Relaxed structures from a DFT study of Al on Si's site at the Si core of the basal 90° Shockley partial in SiC (P63mc)

They can include metastable forms and reference structures, such as a clean host or a free molecule. Learned potentials proposed many of the starting structures, and made any amorphous part.

The defect in the dipole's cell (AlC448Si447, charge +2, net moment 1 μB), relaxed in r2SCAN:
896
Lattice="19.5527 -20.1928 -1.5565 17.7566 20.1928 1.5522 0 0 12.3107" pbc="T T T"
Si 8.973 -2.384 -0.185
C 8.889 -5.501 -0.064
C 17.571 -17.963 -0.019
Si 19.369 -17.341 -0.012
C 19.453 -15.449 -0.013
Si 15.944 -14.787 -0.015
Si 21.244 -14.826 -0.013
C 15.972 -12.899 -0.013
C 21.283 -12.924 -0.013
Si 14.212 -12.262 -0.014
Si 19.514 -12.289 -0.013
Si 24.853 -12.318 -0.019
C 14.207 -10.393 -0.013
C 19.521 -10.396 -0.011
C 24.865 -10.405 -0.013
Si 12.431 -9.781 -0.016
Si 17.744 -9.764 -0.011
Si 23.083 -9.765 -0.011
Si 28.433 -9.771 -0.016
C 12.412 -7.91 -0.02
C 17.721 -7.871 -0.009
C 23.075 -7.851 -0.006
C 28.44 -7.838 -0.009
Si 8.883 -7.348 -0.036
Si 14.172 -7.277 -0.012
Si 19.489 -7.244 -0.007
Si 24.856 -7.215 -0.006
Si 30.231 -7.212 -0.017
C 14.131 -5.402 -0.007
C 19.438 -5.352 -0.002
C 24.829 -5.299 0.001
C 30.25 -5.287 -0.021
Si 10.643 -4.883 -0.018
Si 5.406 -4.811 -0.022
Si 15.875 -4.747 -0.003
Si 21.201 -4.716 -0.002
Si 32.071 -4.689 -0.014
Si 26.619 -4.646 0.023
C 10.653 -3.053 -0.007
C 5.486 -2.925 -0.019
C 15.778 -2.855 0.007
C 21.094 -2.815 0.001
C 32.137 -2.774 -0.02
Si 13.99 -2.252 0.007
Si 3.786 -2.238 0.009
Si 19.269 -2.204 0.004
Si 24.687 -2.161 0.028
Si 30.346 -2.116 -0.034
C 13.791 -0.365 0.032
C 19.072 -0.316 0.009
C 24.402 -0.26 0.015
C 35.992 -0.302 -0.01
C 26.57 -2.708 0.07
C 4.049 -0.346 0.069
Si 5.93 0.242 0.122
Si 11.994 0.23 0.074
Al 27.51 0.537 0.076
Si 9.407 0.205 1.203
C 8.07 -3.026 1.362
C 8.97 2.095 1.413
C 20.226 -17.981 1.529
C 22.118 -15.468 1.528
C 16.805 -15.43 1.523
Si 23.92 -14.856 1.521
Si 18.586 -14.807 1.525
C 13.329 -12.873 1.524
C 18.623 -12.912 1.526
C 23.953 -12.944 1.521
Si 16.86 -12.276 1.525
Si 22.179 -12.301 1.525
C 11.551 -10.403 1.523
C 16.861 -10.395 1.526
C 22.19 -10.399 1.528
C 27.54 -10.415 1.522
Si 9.774 -9.799 1.521
Si 15.087 -9.769 1.526
Si 20.409 -9.766 1.529
Si 25.76 -9.766 1.526
C 9.765 -7.938 1.51
C 15.064 -7.888 1.526
C 20.391 -7.864 1.532
C 25.76 -7.841 1.532
Si 11.53 -7.319 1.525
Si 16.825 -7.254 1.53
Si 22.166 -7.236 1.533
Si 27.546 -7.203 1.534
C 6.255 -5.454 1.515
C 11.509 -5.46 1.53
C 16.774 -5.369 1.535
C 22.119 -5.336 1.537
C 27.549 -5.277 1.545
Si 8.028 -4.874 1.456
Si 13.242 -4.783 1.532
Si 18.527 -4.728 1.537
Si 23.891 -4.697 1.539
Si 29.37 -4.659 1.53
C 2.882 -2.87 1.54
C 13.169 -2.893 1.545
C 18.419 -2.833 1.543
C 23.785 -2.791 1.544
C 29.418 -2.745 1.529
Si 6.37 -2.357 1.526
Si 11.396 -2.309 1.528
Si 16.613 -2.217 1.548
Si 21.945 -2.191 1.543
Si 33.101 -2.173 1.522
C 1.335 -0.317 1.547
C 21.723 -0.298 1.543
C 33.331 -0.277 1.495
Si 19.903 0.329 1.547
Si 35.15 0.34 1.52
Si 29.882 0.442 1.523
C 3.35 2.192 1.549
C 19.743 2.219 1.548
C 30.072 2.315 1.545
Si 5.182 2.794 1.543
Si 10.756 2.756 1.517
Si 21.478 2.872 1.549
Si 31.861 2.911 1.536
C 5.248 4.694 1.535
C 10.691 4.658 1.532
C 16.075 4.712 1.546
C 21.407 4.748 1.548
C 31.922 4.79 1.537
Si 7.057 5.303 1.509
Si 12.472 5.314 1.541
Si 17.842 5.357 1.546
Si 23.154 5.404 1.549
Si 28.435 5.473 1.539
C 7.078 7.225 1.527
C 12.446 7.225 1.542
C 17.802 7.25 1.544
C 23.126 7.278 1.544
C 28.428 7.331 1.538
Si 10.656 7.849 1.538
Si 16.014 7.87 1.544
Si 21.345 7.889 1.544
Si 26.655 7.926 1.543
C 10.659 9.769 1.541
C 16.008 9.765 1.544
C 21.331 9.764 1.542
C 26.645 9.782 1.535
Si 14.229 10.401 1.543
Si 19.559 10.397 1.543
Si 24.868 10.388 1.538
C 14.249 12.31 1.545
C 19.571 12.287 1.543
C 24.865 12.253 1.534
Si 16.038 12.93 1.545
Si 21.346 12.9 1.541
C 16.089 14.826 1.547
C 21.386 14.781 1.542
Si 17.887 15.45 1.547
Si 16.245 17.995 1.549
Si 27.609 -2.118 1.604
C 11.158 -0.42 1.595
C 16.404 -0.331 1.566
Si 3.148 0.302 1.565
Si 14.575 0.286 1.588
Si 24.959 0.522 1.558
C 14.391 2.178 1.554
C 24.97 2.331 1.56
Si 16.16 2.822 1.55
Si 26.72 2.982 1.578
C 26.674 4.837 1.563
C 17.993 17.348 1.553
C 6.743 -0.523 1.758
C 27.937 -0.249 1.774
C 8.276 -0.526 2.471
Si 8.806 -2.356 2.906
Si 8.882 -7.335 3.044
C 8.877 -5.476 3.019
Si 10.617 -4.827 3.05
C 30.756 -0.241 2.997
Si 32.536 0.372 3.039
Si 7.943 2.717 2.972
C 7.956 4.639 3.026
C 17.567 -17.963 3.059
Si 19.365 -17.34 3.065
C 19.45 -15.449 3.064
Si 15.954 -14.775 3.063
Si 21.242 -14.825 3.065
C 15.978 -12.893 3.065
C 21.281 -12.923 3.064
Si 14.213 -12.267 3.065
Si 19.512 -12.289 3.065
Si 24.855 -12.32 3.058
C 14.208 -10.398 3.065
C 19.52 -10.397 3.067
C 24.866 -10.406 3.064
Si 12.434 -9.786 3.062
Si 17.743 -9.765 3.067
Si 23.083 -9.766 3.067
Si 28.433 -9.77 3.064
C 12.419 -7.921 3.059
C 17.72 -7.872 3.069
C 23.074 -7.853 3.071
C 28.44 -7.838 3.073
Si 14.174 -7.278 3.063
Si 19.488 -7.245 3.071
Si 24.855 -7.217 3.072
Si 30.231 -7.212 3.073
C 14.134 -5.402 3.066
C 19.436 -5.353 3.076
C 24.825 -5.303 3.076
C 30.253 -5.287 3.079
Si 5.407 -4.816 3.064
Si 15.874 -4.745 3.074
Si 21.199 -4.717 3.077
Si 32.079 -4.697 3.071
Si 26.612 -4.649 3.077
C 5.492 -2.939 3.072
C 10.575 -2.934 3.058
C 15.774 -2.851 3.083
C 21.089 -2.818 3.082
C 32.158 -2.794 3.072
C 26.551 -2.714 3.083
Si 3.781 -2.248 3.079
Si 13.981 -2.246 3.089
Si 19.267 -2.204 3.083
Si 24.674 -2.168 3.069
Si 30.385 -2.119 3.061
C 3.967 -0.35 3.108
C 13.706 -0.364 3.144
C 19.069 -0.316 3.084
C 24.385 -0.272 3.07
C 35.986 -0.301 3.068
Si 5.764 0.239 3.146
Si 0.497 0.322 3.089
Si 17.255 0.312 3.093
Si 22.52 0.362 3.083
C 6.067 2.129 3.067
C 11.668 2.12 3.088
C 17.082 2.204 3.087
C 22.374 2.245 3.089
C 32.7 2.26 3.067
C 27.542 2.387 3.147
Si 2.486 2.829 3.091
Si 13.457 2.782 3.093
Si 18.832 2.845 3.085
Si 24.09 2.929 3.118
Si 34.484 2.875 3.07
Si 29.286 3.022 3.091
C 13.382 4.68 3.083
C 18.75 4.729 3.084
C 24.046 4.789 3.093
C 29.305 4.864 3.077
Si 9.761 5.275 3.066
Si 15.16 5.335 3.085
Si 20.505 5.377 3.085
Si 25.794 5.451 3.095
Si 31.077 5.451 3.076
C 9.76 7.205 3.075
C 15.125 7.238 3.083
C 20.468 7.261 3.083
C 25.775 7.312 3.084
Si 7.979 7.856 3.07
Si 13.335 7.859 3.082
Si 18.685 7.88 3.083
Si 23.998 7.908 3.082
Si 29.315 7.931 3.078
C 13.333 9.767 3.083
C 18.674 9.765 3.082
C 23.985 9.77 3.078
Si 11.553 10.415 3.081
Si 16.899 10.4 3.082
Si 22.212 10.393 3.08
C 11.566 12.343 3.083
C 16.917 12.299 3.083
C 22.216 12.271 3.079
Si 18.698 12.919 3.083
Si 23.989 12.872 3.072
Si 13.364 12.95 3.082
C 18.749 14.809 3.085
C 13.402 14.856 3.082
Si 20.536 15.428 3.083
Si 15.215 15.468 3.084
C 15.311 17.37 3.085
Si 18.905 17.979 3.092
Si 11.823 0.221 3.19
Si 27.844 0.578 3.458
Si 8.339 0.213 4.294
C 8.056 -3.005 4.496
Si 29.958 0.551 4.482
C 8.798 2.08 4.503
C 20.225 -17.979 4.603
Si 22.036 -17.361 4.608
C 22.117 -15.467 4.602
C 16.804 -15.432 4.601
Si 23.919 -14.854 4.596
Si 18.586 -14.808 4.604
C 13.325 -12.881 4.603
C 18.623 -12.912 4.604
C 23.953 -12.943 4.597
Si 16.86 -12.277 4.604
Si 22.179 -12.301 4.602
C 11.551 -10.403 4.6
C 16.861 -10.394 4.606
C 22.19 -10.399 4.605
C 27.539 -10.416 4.599
Si 9.775 -9.8 4.595
Si 15.086 -9.768 4.603
Si 20.409 -9.765 4.606
Si 25.76 -9.766 4.604
C 9.766 -7.94 4.582
C 15.063 -7.886 4.604
C 20.392 -7.863 4.61
C 25.759 -7.84 4.61
Si 11.529 -7.316 4.588
Si 16.824 -7.254 4.608
Si 22.167 -7.234 4.611
Si 27.543 -7.197 4.612
C 6.255 -5.46 4.596
C 11.508 -5.454 4.583
C 16.773 -5.369 4.613
C 22.123 -5.332 4.616
C 27.53 -5.258 4.623
Si 8.019 -4.865 4.556
Si 13.248 -4.794 4.606
Si 18.526 -4.728 4.616
Si 23.898 -4.691 4.618
Si 29.332 -4.619 4.606
C 2.884 -2.865 4.619
C 13.184 -2.915 4.617
C 18.417 -2.834 4.621
C 23.807 -2.781 4.622
C 29.321 -2.632 4.601
Si 11.415 -2.362 4.628
Si 6.374 -2.298 4.608
Si 16.613 -2.217 4.623
Si 21.95 -2.19 4.621
Si 33.115 -2.175 4.602
C 1.35 -0.317 4.637
C 16.416 -0.33 4.63
C 21.712 -0.301 4.615
C 33.334 -0.28 4.59
Si 14.6 0.288 4.645
Si 19.893 0.33 4.623
Si 35.148 0.34 4.607
Si 25.114 0.392 4.634
C 3.364 2.187 4.633
C 14.406 2.181 4.627
C 19.734 2.219 4.625
C 24.971 2.281 4.64
C 30.143 2.396 4.613
Si 10.686 2.683 4.601
Si 5.202 2.779 4.627
Si 16.167 2.826 4.626
Si 21.469 2.871 4.627
Si 31.897 2.947 4.611
C 10.658 4.617 4.611
C 5.256 4.684 4.615
C 16.079 4.714 4.623
C 21.403 4.749 4.624
C 26.668 4.843 4.641
C 31.941 4.815 4.613
Si 7.064 5.289 4.588
Si 12.455 5.294 4.618
Si 17.844 5.358 4.623
Si 23.147 5.416 4.625
Si 28.432 5.465 4.623
C 7.08 7.217 4.604
C 12.438 7.214 4.619
C 17.804 7.251 4.622
C 23.122 7.286 4.62
C 28.429 7.325 4.619
Si 10.654 7.85 4.615
Si 16.016 7.871 4.621
Si 21.342 7.892 4.621
Si 26.654 7.924 4.62
C 10.658 9.77 4.618
C 16.008 9.766 4.621
C 21.33 9.766 4.619
C 26.645 9.779 4.612
Si 14.23 10.404 4.62
Si 19.557 10.398 4.621
Si 24.869 10.39 4.615
C 14.248 12.313 4.621
C 19.57 12.287 4.621
C 24.867 12.257 4.611
Si 16.038 12.931 4.621
Si 21.345 12.9 4.619
C 16.089 14.827 4.622
C 21.385 14.78 4.62
Si 17.887 15.452 4.624
C 17.993 17.351 4.629
Si 16.243 17.995 4.625
Si 27.378 -2.092 4.663
C 6.592 -0.403 4.688
Si 3.175 0.297 4.665
Si 26.675 2.996 4.658
C 11.029 -0.532 4.839
C 26.868 -0.246 4.785
C 9.485 -0.553 5.514
Si 8.973 -2.384 5.971
C 17.574 -17.964 6.136
Si 19.37 -17.341 6.143
C 19.454 -15.449 6.142
Si 15.945 -14.788 6.139
Si 21.244 -14.826 6.143
C 15.971 -12.9 6.141
C 21.283 -12.924 6.142
Si 14.21 -12.265 6.14
Si 19.514 -12.289 6.143
Si 24.853 -12.318 6.136
C 14.206 -10.395 6.141
C 19.521 -10.397 6.144
C 24.865 -10.405 6.142
Si 12.432 -9.781 6.139
Si 17.744 -9.764 6.144
Si 23.083 -9.765 6.145
Si 28.434 -9.772 6.139
C 12.413 -7.91 6.135
C 17.721 -7.871 6.146
C 23.074 -7.852 6.149
C 28.441 -7.841 6.145
Si 8.883 -7.348 6.119
Si 14.172 -7.277 6.143
Si 19.489 -7.244 6.149
Si 30.233 -7.215 6.137
C 8.889 -5.501 6.092
C 14.131 -5.401 6.149
C 30.255 -5.291 6.131
Si 10.644 -4.883 6.137
Si 5.406 -4.81 6.133
Si 32.077 -4.694 6.14
C 10.653 -3.053 6.148
C 5.486 -2.925 6.136
C 32.15 -2.783 6.133
Si 30.368 -2.116 6.12
C 24.281 -0.27 6.147
C 35.993 -0.302 6.143
C 30.635 -0.218 6.068
Si 32.498 0.378 6.116
C 11.695 2.121 6.144
C 32.697 2.261 6.147
Si 7.954 2.72 6.091
C 7.959 4.642 6.126
Si 9.761 5.279 6.146
Si 7.979 7.855 6.146
Si 24.856 -7.216 6.15
C 19.436 -5.352 6.153
C 24.827 -5.299 6.158
Si 15.875 -4.746 6.153
Si 21.198 -4.716 6.155
Si 26.616 -4.646 6.182
C 15.779 -2.854 6.163
C 21.088 -2.816 6.159
C 26.56 -2.704 6.235
Si 13.991 -2.252 6.163
Si 3.785 -2.238 6.165
Si 19.266 -2.202 6.161
Si 24.656 -2.15 6.184
C 13.793 -0.365 6.188
C 4.049 -0.346 6.225
C 19.064 -0.315 6.167
Si 11.994 0.23 6.23
Si 0.491 0.323 6.163
Si 17.244 0.312 6.175
Si 22.498 0.36 6.164
C 6.098 2.138 6.183
C 17.078 2.204 6.168
C 22.36 2.246 6.164
C 27.521 2.363 6.205
Si 13.47 2.794 6.157
Si 18.83 2.844 6.167
Si 24.074 2.94 6.156
Si 34.485 2.873 6.152
Si 29.284 2.97 6.162
C 13.387 4.687 6.158
C 18.749 4.728 6.163
C 24.038 4.8 6.16
C 29.296 4.831 6.16
Si 15.164 5.338 6.16
Si 20.504 5.376 6.164
Si 31.071 5.438 6.153
Si 25.787 5.456 6.172
C 9.761 7.207 6.152
C 15.128 7.24 6.16
C 20.468 7.261 6.161
C 25.773 7.315 6.162
Si 13.336 7.858 6.157
Si 18.685 7.88 6.161
Si 23.996 7.909 6.16
Si 29.315 7.933 6.155
C 13.335 9.765 6.158
C 18.673 9.765 6.16
C 23.984 9.771 6.155
Si 11.556 10.41 6.158
Si 16.898 10.4 6.16
Si 22.211 10.393 6.158
C 11.572 12.331 6.16
C 16.916 12.299 6.16
C 22.216 12.271 6.157
Si 13.367 12.947 6.161
Si 18.698 12.92 6.16
Si 23.99 12.869 6.152
C 18.749 14.81 6.162
C 13.409 14.85 6.163
Si 20.536 15.431 6.162
Si 15.219 15.466 6.163
C 15.32 17.367 6.164
Si 18.906 17.98 6.172
Si 5.93 0.242 6.278
Si 27.232 0.56 6.44
Si 9.407 0.204 7.358
C 8.07 -3.026 7.518
Si 8.028 -4.874 7.612
Si 29.931 0.417 7.648
Si 25.034 0.538 7.627
C 8.971 2.095 7.569
C 20.226 -17.981 7.686
C 22.118 -15.468 7.683
C 16.806 -15.429 7.677
Si 23.92 -14.856 7.677
Si 18.587 -14.806 7.679
C 13.329 -12.873 7.679
C 18.624 -12.911 7.681
C 23.953 -12.944 7.677
Si 16.86 -12.276 7.679
Si 22.179 -12.301 7.681
C 11.551 -10.401 7.678
C 16.861 -10.394 7.681
C 22.19 -10.399 7.683
C 27.54 -10.416 7.678
Si 9.774 -9.799 7.676
Si 15.087 -9.769 7.68
Si 20.408 -9.766 7.684
Si 25.76 -9.767 7.681
C 9.765 -7.937 7.665
C 15.064 -7.888 7.681
C 20.39 -7.864 7.687
C 25.761 -7.842 7.687
Si 11.53 -7.318 7.68
Si 16.825 -7.254 7.686
Si 22.165 -7.236 7.689
Si 27.549 -7.207 7.687
C 6.255 -5.454 7.67
C 11.509 -5.46 7.685
C 16.774 -5.369 7.691
C 22.118 -5.336 7.693
C 27.555 -5.285 7.695
Si 13.242 -4.783 7.687
Si 18.527 -4.728 7.694
Si 23.889 -4.694 7.696
Si 29.378 -4.669 7.684
C 2.881 -2.87 7.695
C 13.17 -2.893 7.7
C 18.419 -2.832 7.701
C 23.778 -2.792 7.703
C 29.441 -2.759 7.68
Si 6.37 -2.357 7.681
Si 11.396 -2.309 7.684
Si 16.613 -2.216 7.705
Si 21.94 -2.186 7.701
Si 33.108 -2.176 7.677
Si 27.643 -2.127 7.739
C 1.333 -0.317 7.703
C 16.405 -0.33 7.724
C 21.704 -0.297 7.705
C 33.342 -0.279 7.651
Si 3.147 0.302 7.721
Si 14.576 0.286 7.745
Si 19.898 0.329 7.708
Si 35.155 0.339 7.676
C 3.349 2.192 7.705
C 14.391 2.178 7.71
C 19.737 2.219 7.705
C 30.084 2.298 7.697
C 24.934 2.373 7.71
Si 5.181 2.794 7.699
Si 10.756 2.756 7.672
Si 16.16 2.822 7.707
Si 21.473 2.872 7.705
Si 31.867 2.907 7.688
Si 26.679 3.008 7.745
C 5.248 4.694 7.69
C 10.691 4.658 7.687
C 16.075 4.712 7.702
C 21.404 4.749 7.704
C 31.923 4.787 7.691
C 26.671 4.852 7.715
Si 7.057 5.303 7.664
Si 12.472 5.314 7.697
Si 17.842 5.356 7.702
Si 23.149 5.41 7.706
Si 28.432 5.474 7.695
C 7.078 7.225 7.682
C 12.447 7.225 7.697
C 17.803 7.25 7.7
C 23.123 7.283 7.7
C 28.428 7.331 7.692
Si 10.656 7.849 7.693
Si 16.015 7.87 7.7
Si 21.344 7.891 7.7
Si 26.654 7.929 7.697
C 10.659 9.768 7.696
C 16.008 9.765 7.699
C 21.33 9.766 7.697
C 26.645 9.784 7.69
Si 14.23 10.401 7.698
Si 19.558 10.398 7.698
Si 24.867 10.389 7.693
C 14.249 12.31 7.7
C 19.57 12.288 7.699
C 24.865 12.253 7.689
Si 16.038 12.93 7.7
Si 21.346 12.901 7.696
C 16.089 14.826 7.701
C 21.386 14.782 7.697
Si 17.887 15.45 7.702
C 17.994 17.347 7.708
Si 16.247 17.994 7.703
C 11.158 -0.42 7.75
C 28.116 -0.247 7.823
C 6.743 -0.523 7.913
C 8.276 -0.526 8.626
Si 8.806 -2.356 9.061
Si 7.943 2.717 9.127
C 17.566 -17.962 9.216
Si 19.365 -17.34 9.221
C 19.45 -15.448 9.22
Si 15.956 -14.773 9.217
Si 21.242 -14.825 9.22
C 15.979 -12.891 9.219
C 21.281 -12.923 9.219
Si 14.215 -12.264 9.219
Si 19.512 -12.288 9.221
Si 24.855 -12.32 9.214
C 14.209 -10.396 9.219
C 19.52 -10.396 9.223
C 24.866 -10.406 9.22
Si 12.434 -9.786 9.217
Si 17.743 -9.765 9.222
Si 23.084 -9.766 9.222
Si 28.433 -9.771 9.219
C 12.419 -7.92 9.214
C 17.72 -7.872 9.225
C 23.074 -7.853 9.226
C 28.441 -7.84 9.228
Si 8.882 -7.335 9.199
Si 14.174 -7.278 9.219
Si 19.489 -7.245 9.227
Si 24.855 -7.217 9.226
Si 30.233 -7.216 9.228
C 8.877 -5.476 9.175
C 14.134 -5.402 9.222
C 19.437 -5.352 9.232
C 24.827 -5.303 9.229
C 30.257 -5.293 9.234
Si 5.407 -4.816 9.219
Si 10.617 -4.827 9.205
Si 15.874 -4.745 9.23
Si 21.2 -4.715 9.234
Si 26.617 -4.654 9.22
Si 32.082 -4.7 9.226
C 5.492 -2.939 9.228
C 10.575 -2.934 9.213
C 15.774 -2.851 9.24
C 21.091 -2.816 9.242
C 32.167 -2.799 9.228
C 26.565 -2.728 9.208
Si 3.78 -2.248 9.235
Si 13.981 -2.246 9.245
Si 19.269 -2.203 9.242
Si 24.686 -2.146 9.209
Si 30.397 -2.125 9.217
C 19.074 -0.316 9.249
C 24.398 -0.25 9.184
C 35.985 -0.301 9.228
C 30.778 -0.248 9.154
Si 0.497 0.322 9.247
Si 22.551 0.363 9.222
Si 32.55 0.372 9.196
C 6.067 2.129 9.222
C 11.668 2.12 9.244
C 17.083 2.204 9.245
C 22.37 2.246 9.244
C 32.706 2.261 9.222
Si 2.486 2.829 9.246
Si 13.458 2.782 9.249
Si 18.834 2.845 9.243
Si 34.488 2.876 9.225
Si 29.288 3.018 9.232
C 7.956 4.639 9.182
C 13.382 4.68 9.238
C 18.751 4.729 9.242
C 29.305 4.862 9.227
Si 9.761 5.275 9.221
Si 15.161 5.335 9.241
Si 20.505 5.377 9.242
Si 25.788 5.463 9.249
Si 31.078 5.45 9.23
C 9.76 7.205 9.231
C 15.126 7.238 9.239
C 20.469 7.261 9.239
C 25.773 7.321 9.237
Si 7.979 7.855 9.225
Si 13.335 7.858 9.238
Si 18.685 7.88 9.239
Si 23.996 7.91 9.238
Si 29.315 7.933 9.232
C 13.333 9.766 9.238
C 18.674 9.765 9.237
C 23.984 9.772 9.234
Si 11.554 10.413 9.236
Si 16.899 10.4 9.238
Si 22.211 10.394 9.236
C 11.567 12.34 9.238
C 16.916 12.299 9.239
C 22.216 12.272 9.235
Si 13.365 12.948 9.238
Si 18.698 12.919 9.238
Si 23.989 12.872 9.228
C 18.748 14.809 9.24
C 13.405 14.852 9.238
Si 20.535 15.428 9.239
Si 15.217 15.466 9.24
C 15.316 17.367 9.24
Si 18.904 17.979 9.248
C 3.967 -0.35 9.264
C 13.706 -0.364 9.3
Si 5.763 0.239 9.301
Si 11.823 0.221 9.346
Si 17.258 0.312 9.254
C 27.537 2.383 9.277
Si 24.082 2.937 9.264
C 24.042 4.8 9.252
Si 27.861 0.571 9.527
Si 8.339 0.213 10.449
Si 29.969 0.567 10.615
C 9.766 -7.94 10.738
Si 11.529 -7.316 10.744
C 11.508 -5.454 10.738
Si 8.019 -4.865 10.711
C 8.056 -3.005 10.651
C 29.323 -2.64 10.748
Si 25.162 0.395 10.745
C 8.798 2.08 10.658
Si 7.064 5.289 10.743
C 20.224 -17.979 10.759
Si 22.036 -17.361 10.764
C 22.117 -15.466 10.758
C 16.803 -15.431 10.757
Si 23.919 -14.854 10.752
Si 18.586 -14.807 10.76
C 13.33 -12.873 10.758
C 18.623 -12.912 10.76
C 23.953 -12.943 10.752
Si 16.86 -12.276 10.76
Si 22.179 -12.3 10.758
C 11.552 -10.402 10.756
C 16.861 -10.394 10.761
C 22.19 -10.399 10.761
C 27.539 -10.416 10.755
Si 9.775 -9.8 10.751
Si 15.087 -9.767 10.759
Si 20.409 -9.764 10.762
Si 25.76 -9.766 10.759
C 15.063 -7.886 10.76
C 20.393 -7.862 10.765
C 25.759 -7.84 10.765
Si 16.824 -7.254 10.763
Si 22.169 -7.232 10.766
Si 27.543 -7.197 10.766
C 6.255 -5.46 10.752
C 16.773 -5.369 10.768
C 22.128 -5.329 10.77
C 27.531 -5.26 10.774
Si 13.248 -4.794 10.761
Si 18.526 -4.729 10.771
Si 23.905 -4.685 10.77
Si 29.334 -4.622 10.758
C 2.884 -2.865 10.775
C 13.184 -2.915 10.772
C 18.417 -2.834 10.778
C 23.825 -2.769 10.774
Si 11.415 -2.362 10.784
Si 6.374 -2.298 10.764
Si 16.613 -2.218 10.779
Si 21.965 -2.189 10.776
Si 33.111 -2.175 10.76
Si 27.38 -2.107 10.786
C 6.592 -0.403 10.843
C 1.35 -0.317 10.794
C 16.416 -0.331 10.787
C 21.754 -0.298 10.775
C 26.875 -0.298 10.776
C 33.326 -0.278 10.757
Si 3.175 0.297 10.821
Si 14.6 0.288 10.801
Si 19.913 0.33 10.782
Si 35.146 0.342 10.768
C 3.364 2.187 10.788
C 14.406 2.18 10.783
C 19.74 2.218 10.784
C 24.985 2.284 10.781
C 30.147 2.408 10.76
Si 10.686 2.683 10.756
Si 5.202 2.779 10.783
Si 16.168 2.826 10.782
Si 21.475 2.869 10.781
Si 26.688 3.008 10.804
Si 31.9 2.953 10.761
C 10.658 4.618 10.767
C 5.255 4.684 10.77
C 16.079 4.714 10.779
C 21.406 4.748 10.782
C 31.945 4.82 10.767
C 26.669 4.856 10.782
Si 12.455 5.294 10.774
Si 17.844 5.358 10.779
Si 23.15 5.415 10.784
Si 28.435 5.471 10.774
C 7.08 7.217 10.76
C 12.438 7.214 10.774
C 17.804 7.251 10.778
C 23.123 7.285 10.78
C 28.43 7.33 10.771
Si 10.654 7.849 10.77
Si 16.016 7.871 10.777
Si 21.343 7.892 10.778
Si 26.655 7.925 10.775
C 10.659 9.769 10.774
C 16.008 9.766 10.776
C 21.33 9.766 10.775
C 26.644 9.78 10.768
Si 14.23 10.403 10.776
Si 19.557 10.398 10.776
Si 24.869 10.39 10.771
C 14.248 12.313 10.777
C 19.57 12.287 10.777
C 24.866 12.258 10.766
Si 16.038 12.931 10.777
Si 21.345 12.9 10.775
C 16.089 14.827 10.779
C 21.385 14.78 10.776
Si 17.887 15.452 10.78
C 17.993 17.351 10.786
Si 16.243 17.995 10.782
C 11.028 -0.533 10.994
C 9.484 -0.553 11.669
C 30.576 -0.207 12.237
Si 7.954 2.72 12.246
Si 0.491 0.323 12.319
Si 17.248 0.312 12.329
Si 22.535 0.368 12.322
Si 32.481 0.387 12.279
C 6.098 2.139 12.339
C 11.695 2.121 12.299
C 17.08 2.203 12.324
C 22.379 2.247 12.322
C 32.689 2.265 12.303
C 27.546 2.435 12.332
Si 13.47 2.794 12.312
Si 18.833 2.843 12.322
Si 24.098 2.926 12.301
Si 34.481 2.874 12.309
Si 29.287 3.003 12.308
C 7.959 4.642 12.281
C 13.387 4.687 12.313
C 18.75 4.728 12.319
C 24.049 4.788 12.32
C 29.311 4.857 12.312
Si 9.761 5.279 12.301
Si 15.163 5.339 12.315
Si 20.505 5.375 12.319
Si 25.797 5.45 12.327
Si 31.078 5.45 12.307
C 9.761 7.207 12.308
C 15.127 7.24 12.315
C 20.469 7.26 12.317
C 25.776 7.312 12.318
Si 7.979 7.855 12.302
Si 13.336 7.858 12.312
Si 18.685 7.88 12.317
Si 23.999 7.908 12.316
Si 29.316 7.933 12.31
C 13.334 9.765 12.313
C 18.674 9.765 12.315
C 23.985 9.77 12.311
Si 11.555 10.41 12.314
Si 16.898 10.4 12.316
Si 22.212 10.393 12.313
C 11.571 12.331 12.318
C 16.916 12.299 12.316
C 22.216 12.27 12.312
Si 13.366 12.947 12.318
Si 18.698 12.919 12.316
Si 23.99 12.869 12.307
C 18.749 14.81 12.318
C 13.408 14.851 12.321
Si 20.536 15.431 12.317
Si 15.218 15.467 12.319
C 15.318 17.368 12.322
Si 18.906 17.98 12.328
